Relaxed structures: Fm-3m NaCl(100) on R3m CsGeI3(11-20)

10 cells of NaCl(100) on 3 of CsGeI3(11-20), with [01-3] along [1-102]; the film is strained by +2.1% and −3.5% in the plane and +0.6% along its normal. The learned potential PET-MAD placed the film on the substrate, for up to three pairs of terminations. DFT then relaxed up to 6 Å on each side of the interface, with the rest of the substrate held and the rest of the film rigid, and the same atoms of each slab alone.

The interface (70 Cl, 18 Cs, 18 Ge, 54 I and 70 Na atoms), relaxed in r2SCAN+rVV10:
230
Lattice="0.2331 8.5009 0 -17.8659 0 0 0 0 57.6" pbc="T T F"
I -14.693 2.799 6.668
I -8.738 2.799 6.668
I -2.783 2.799 6.668
I -11.967 0.033 8.344
I -6.011 0.033 8.344
I -0.056 0.033 8.344
Ge -14.682 0.594 8.259
Ge -8.727 0.594 8.259
Ge -2.771 0.594 8.259
Cs -17.703 4.217 8.823
Cs -11.748 4.217 8.823
Cs -5.792 4.217 8.823
I -14.83 1.965 10.639
I -8.875 1.965 10.639
I -2.919 1.965 10.639
I -14.72 6.309 10.574
I -8.765 6.309 10.574
I -2.81 6.309 10.574
I -11.847 4.215 12.68
I -5.892 4.215 12.68
I 0.064 4.215 12.68
Ge -14.589 4.501 12.68
Ge -8.634 4.501 12.68
Ge -2.679 4.501 12.68
Cs -11.679 8.499 12.68
Cs -5.724 8.499 12.68
Cs 0.231 8.499 12.68
I -14.74 6.321 14.746
I -8.785 6.321 14.746
I -2.829 6.321 14.746
I -14.856 2.07 14.784
I -8.901 2.07 14.784
I -2.946 2.07 14.784
Ge -14.706 0.25 16.85
Ge -8.751 0.25 16.85
Ge -2.795 0.25 16.85
Cs -11.796 4.248 16.85
Cs -5.84 4.248 16.85
Cs 0.115 4.248 16.85
I -11.73 8.465 16.85
I -5.775 8.465 16.85
I 0.18 8.465 16.85
I -14.856 2.07 18.916
I -8.901 2.07 18.916
I -2.946 2.07 18.916
I -14.74 6.321 18.954
I -8.785 6.321 18.954
I -2.829 6.321 18.954
I -11.847 4.215 21.02
I -5.892 4.215 21.02
I 0.064 4.215 21.02
Ge -14.589 4.501 21.02
Ge -8.634 4.501 21.02
Ge -2.679 4.501 21.02
Cs -11.679 8.499 21.02
Cs -5.724 8.499 21.02
Cs 0.231 8.499 21.02
I -14.856 2.07 23.123
I -8.901 2.07 23.123
I -2.946 2.07 23.123
I -14.74 6.321 23.085
I -8.785 6.321 23.085
I -2.829 6.321 23.085
Ge -14.706 0.25 25.189
Ge -8.751 0.25 25.189
Ge -2.795 0.25 25.189
Cs -11.796 4.248 25.189
Cs -5.84 4.248 25.189
Cs 0.115 4.248 25.189
I -11.73 8.465 25.189
I -5.775 8.465 25.189
I 0.18 8.465 25.189
I -2.765 6.158 27.148
I -14.767 6.133 27.154
I -8.818 6.167 27.167
I -14.834 2.023 27.312
I -8.895 2.04 27.295
I -2.906 2.07 27.274
Cs -5.818 0.113 28.993
Cs -11.887 0.023 29.082
Cs -0.01 0.078 29.087
I -5.904 4.361 29.457
Ge -2.679 4.8 29.525
I 0.036 4.267 29.631
I -11.874 4.426 29.617
Ge -14.625 4.837 29.563
Ge -8.596 4.967 29.609
I -2.763 7.029 31.032
I -14.709 7.113 31.009
I -8.464 7.302 30.981
Cl -17.115 1.111 33.965
Cl -11.708 2.812 34.048
Cl -2.779 2.833 33.986
Cl -6.322 4.54 34.05
Cl -8.191 1.147 34.077
Na -0.066 3.674 34.127
Cl -15.226 4.495 34.07
Na -3.591 5.417 34.13
Na -1.966 0.262 34.191
Na -14.402 1.97 34.21
Na -5.49 2.014 34.201
Na -9.023 3.686 34.214
Na -12.552 5.372 34.171
Cl -9.894 6.198 34.227
Cl -0.848 6.225 34.185
Na -16.027 7.058 34.165
Na -7.175 7.071 34.165
Cl -13.29 7.962 34.218
Cl -4.478 7.971 34.156
Na -10.858 0.272 34.254
Cl -1.957 0.286 36.931
Na -17.119 1.118 36.877
Na -8.174 1.129 36.919
Cl -14.428 1.977 36.946
Cl -5.479 1.994 36.941
Na -11.717 2.828 36.903
Na -2.777 2.837 36.879
Cl -0.079 3.659 36.913
Na -15.25 4.526 36.905
Na -6.309 4.54 36.895
Cl -12.557 5.361 36.948
Cl -3.607 5.378 36.914
Na -0.893 6.223 36.933
Cl -16.056 7.08 36.933
Cl -7.14 7.08 36.937
Na -4.439 7.931 36.928
Cl -10.874 0.29 36.976
Cl -9.008 3.669 36.952
Na -9.852 6.22 36.96
Na -13.347 7.927 36.958
Na -10.893 0.276 39.727
Na -1.96 0.276 39.727
Cl -17.123 1.126 39.727
Cl -8.19 1.126 39.727
Na -14.42 1.976 39.727
Na -5.487 1.976 39.727
Cl -11.716 2.826 39.727
Cl -2.784 2.826 39.727
Na -9.013 3.676 39.727
Na -0.08 3.676 39.727
Cl -15.243 4.527 39.727
Cl -6.31 4.527 39.727
Na -12.54 5.377 39.727
Na -3.607 5.377 39.727
Cl -9.837 6.227 39.727
Cl -0.904 6.227 39.727
Na -16.067 7.077 39.727
Na -7.134 7.077 39.727
Cl -13.363 7.927 39.727
Cl -4.43 7.927 39.727
Cl -10.893 0.276 42.519
Cl -1.96 0.276 42.519
Na -17.123 1.126 42.519
Na -8.19 1.126 42.519
Cl -14.42 1.976 42.519
Cl -5.487 1.976 42.519
Na -11.716 2.826 42.519
Na -2.784 2.826 42.519
Cl -9.013 3.676 42.519
Cl -0.08 3.676 42.519
Na -15.243 4.527 42.519
Na -6.31 4.527 42.519
Cl -12.54 5.377 42.519
Cl -3.607 5.377 42.519
Na -9.837 6.227 42.519
Na -0.904 6.227 42.519
Cl -16.067 7.077 42.519
Cl -7.134 7.077 42.519
Na -13.363 7.927 42.519
Na -4.43 7.927 42.519
Na -10.893 0.276 45.311
Na -1.96 0.276 45.311
Cl -17.123 1.126 45.311
Cl -8.19 1.126 45.311
Na -14.42 1.976 45.311
Na -5.487 1.976 45.311
Cl -11.716 2.826 45.311
Cl -2.784 2.826 45.311
Na -9.013 3.676 45.311
Na -0.08 3.676 45.311
Cl -15.243 4.527 45.311
Cl -6.31 4.527 45.311
Na -12.54 5.377 45.311
Na -3.607 5.377 45.311
Cl -9.837 6.227 45.311
Cl -0.904 6.227 45.311
Na -16.067 7.077 45.311
Na -7.134 7.077 45.311
Cl -13.363 7.927 45.311
Cl -4.43 7.927 45.311
Cl -10.893 0.278 48.087
Cl -1.96 0.278 48.087
Na -17.111 1.134 48.12
Na -8.178 1.134 48.12
Cl -14.42 1.978 48.087
Cl -5.487 1.978 48.087
Na -11.704 2.834 48.12
Na -2.772 2.834 48.12
Cl -9.014 3.678 48.087
Cl -0.081 3.678 48.087
Na -15.231 4.534 48.12
Na -6.298 4.534 48.12
Cl -12.54 5.378 48.087
Cl -3.607 5.378 48.087
Na -9.825 6.234 48.12
Na -0.892 6.234 48.12
Cl -16.067 7.078 48.087
Cl -7.134 7.078 48.087
Na -13.351 7.934 48.12
Na -4.418 7.934 48.12
Na -10.89 0.279 50.836
Na -1.957 0.279 50.836
Na -14.417 1.979 50.836
Na -5.484 1.979 50.836
Na -9.011 3.679 50.836
Na -0.077 3.679 50.836
Na -12.537 5.379 50.836
Na -3.604 5.379 50.836
Na -16.064 7.079 50.836
Na -7.131 7.079 50.836
Cl -17.121 1.127 50.944
Cl -8.188 1.127 50.944
Cl -11.715 2.828 50.944
Cl -2.782 2.828 50.944
Cl -15.241 4.528 50.944
Cl -6.308 4.528 50.944
Cl -9.835 6.228 50.944
Cl -0.902 6.228 50.944
Cl -13.361 7.928 50.944
Cl -4.428 7.928 50.944

The strained slab of Fm-3m NaCl(100) alone (70 Cl and 70 Na atoms), relaxed in r2SCAN+rVV10:
140
Lattice="0.2331 8.5009 0 -17.8659 0 0 0 0 30.24" pbc="T T F"
Cl -17.125 1.124 6.702
Cl -8.192 1.124 6.702
Cl -11.717 2.825 6.697
Cl -2.783 2.824 6.701
Cl -15.243 4.527 6.701
Cl -6.313 4.526 6.7
Cl -9.837 6.226 6.702
Cl -0.904 6.226 6.701
Cl -13.365 7.926 6.701
Cl -4.431 7.924 6.703
Na -10.904 0.272 6.811
Na -1.961 0.277 6.813
Na -14.422 1.975 6.812
Na -5.488 1.974 6.812
Na -9.015 3.675 6.81
Na -0.077 3.679 6.812
Na -12.533 5.378 6.81
Na -3.601 5.376 6.809
Na -16.071 7.076 6.812
Na -7.129 7.082 6.811
Na -17.122 1.128 9.515
Na -8.194 1.125 9.509
Cl -14.422 1.975 9.55
Cl -5.491 1.972 9.548
Na -11.714 2.825 9.509
Na -2.783 2.825 9.509
Cl -0.08 3.676 9.55
Na -15.241 4.526 9.509
Na -6.312 4.526 9.506
Cl -3.61 5.373 9.547
Na -9.835 6.227 9.512
Na -0.907 6.224 9.513
Na -13.368 7.925 9.514
Na -4.435 7.926 9.512
Cl -10.897 0.275 9.55
Cl -1.96 0.275 9.553
Cl -9.017 3.674 9.551
Cl -12.541 5.375 9.551
Cl -16.068 7.075 9.553
Cl -7.138 7.073 9.553
Na -10.897 0.273 12.326
Na -1.964 0.273 12.326
Cl -17.126 1.123 12.326
Cl -8.193 1.123 12.326
Na -14.423 1.973 12.326
Na -5.49 1.973 12.326
Cl -11.72 2.823 12.326
Cl -2.787 2.823 12.326
Na -9.017 3.673 12.326
Na -0.084 3.673 12.326
Cl -15.247 4.523 12.326
Cl -6.314 4.523 12.326
Na -12.543 5.373 12.326
Na -3.61 5.373 12.326
Cl -9.84 6.223 12.326
Cl -0.907 6.223 12.326
Na -16.07 7.073 12.326
Na -7.137 7.073 12.326
Cl -13.367 7.924 12.326
Cl -4.434 7.924 12.326
Cl -10.897 0.273 15.118
Cl -1.964 0.273 15.118
Na -17.126 1.123 15.118
Na -8.193 1.123 15.118
Cl -14.423 1.973 15.118
Cl -5.49 1.973 15.118
Na -11.72 2.823 15.118
Na -2.787 2.823 15.118
Cl -9.017 3.673 15.118
Cl -0.084 3.673 15.118
Na -15.247 4.523 15.118
Na -6.314 4.523 15.118
Cl -12.543 5.373 15.118
Cl -3.61 5.373 15.118
Na -9.84 6.223 15.118
Na -0.907 6.223 15.118
Cl -16.07 7.073 15.118
Cl -7.137 7.073 15.118
Na -13.367 7.924 15.118
Na -4.434 7.924 15.118
Na -10.897 0.273 17.909
Na -1.964 0.273 17.909
Cl -17.126 1.123 17.909
Cl -8.193 1.123 17.909
Na -14.423 1.973 17.909
Na -5.49 1.973 17.909
Cl -11.72 2.823 17.909
Cl -2.787 2.823 17.909
Na -9.017 3.673 17.909
Na -0.084 3.673 17.909
Cl -15.247 4.523 17.909
Cl -6.314 4.523 17.909
Na -12.543 5.373 17.909
Na -3.61 5.373 17.909
Cl -9.84 6.223 17.909
Cl -0.907 6.223 17.909
Na -16.07 7.073 17.909
Na -7.137 7.073 17.909
Cl -13.367 7.924 17.909
Cl -4.434 7.924 17.909
Cl -10.897 0.274 20.686
Cl -1.964 0.274 20.686
Na -17.114 1.13 20.719
Na -8.181 1.13 20.719
Cl -14.423 1.974 20.686
Cl -5.49 1.974 20.686
Na -11.708 2.83 20.719
Na -2.775 2.83 20.719
Cl -9.017 3.675 20.686
Cl -0.084 3.675 20.686
Na -15.234 4.531 20.719
Na -6.301 4.531 20.719
Cl -12.544 5.375 20.686
Cl -3.611 5.375 20.686
Na -9.828 6.231 20.719
Na -0.895 6.231 20.719
Cl -16.07 7.075 20.686
Cl -7.137 7.075 20.686
Na -13.355 7.931 20.719
Na -4.422 7.931 20.719
Na -10.894 0.276 23.435
Na -1.961 0.276 23.435
Na -14.42 1.976 23.435
Na -5.487 1.976 23.435
Na -9.014 3.676 23.435
Na -0.081 3.676 23.435
Na -12.54 5.376 23.435
Na -3.607 5.376 23.435
Na -16.067 7.076 23.435
Na -7.134 7.076 23.435
Cl -17.124 1.124 23.543
Cl -8.191 1.124 23.543
Cl -11.718 2.824 23.543
Cl -2.785 2.824 23.543
Cl -15.245 4.525 23.543
Cl -6.312 4.525 23.543
Cl -9.838 6.225 23.543
Cl -0.905 6.225 23.543
Cl -13.365 7.925 23.543
Cl -4.432 7.925 23.543
